Relaxed crystal structures

K2Ba(O2)2 (Ibam), relaxed in r2SCAN:
{"group": "Ibam", "cell": {"a": 6.933, "b": 10.403, "c": 7.043}, "sites": [["Ba", "4a", 0, 0, 0.25], ["K", "8g", 0, 0.3434, 0.25], ["O", "8j", 0.2825, 0.0315, 0], ["O", "8j", 0.1766, 0.1579, 0]]}

BaCa2(O2)3 (P63/mcm), relaxed in r2SCAN:
{"group": "P6_3/mcm", "cell": {"a": 6.464, "c": 7.822}, "sites": [["Ba", "2a", 0, 0, 0.25], ["Ca", "4d", "1/3", "2/3", 0], ["O", "12k", 0.3865, 0, 0.1552]]}

Na2Ba(O2)2 (I-42d), relaxed in r2SCAN:
{"group": "I-42d", "cell": {"a": 6.692, "c": 10.267}, "sites": [["Ba", "4a", 0, 0, 0], ["Na", "8d", 0.5436, 0.25, 0.125], ["O", "16e", 0.2238, 0.174, 0.1782]]}

BaZn(O2)2 (I-42d), relaxed in r2SCAN:
{"group": "I-42d", "cell": {"a": 6.19, "c": 10.05}, "sites": [["Ba", "4a", 0, 0, 0], ["Zn", "4b", 0, 0, 0.5], ["O", "16e", 0.2602, 0.1711, 0.1811]]}

Li2Ba(O2)2 (I-42d), relaxed in r2SCAN:
{"group": "I-42d", "cell": {"a": 6.485, "c": 9.006}, "sites": [["Ba", "4a", 0, 0, 0], ["Li", "8d", 0.5338, 0.25, 0.125], ["O", "16e", 0.2576, 0.1684, 0.183]]}

Cs2Ba(O2)2 (I-42d), relaxed in r2SCAN:
{"group": "I-42d", "cell": {"a": 7.865, "c": 10.741}, "sites": [["Ba", "4a", 0, 0, 0], ["Cs", "8d", 0.4815, 0.25, 0.125], ["O", "16e", 0.1344, 0.1937, 0.1808]]}

Rb2Ba(O2)2 (Ibam), relaxed in r2SCAN:
{"group": "Ibam", "cell": {"a": 7.127, "b": 10.847, "c": 7.207}, "sites": [["Ba", "4a", 0, 0, 0.25], ["Rb", "8g", 0, 0.3421, 0.25], ["O", "8j", 0.273, 0.0255, 0], ["O", "8j", 0.1717, 0.1472, 0]]}

Rb2Ba(O2)2 (I-42d), relaxed in r2SCAN:
{"group": "I-42d", "cell": {"a": 9.534, "c": 6.614}, "sites": [["Ba", "4a", 0, 0, 0], ["Rb", "8d", 0.3312, 0.25, 0.125], ["O", "16e", 0.0484, 0.2232, 0.232]]}
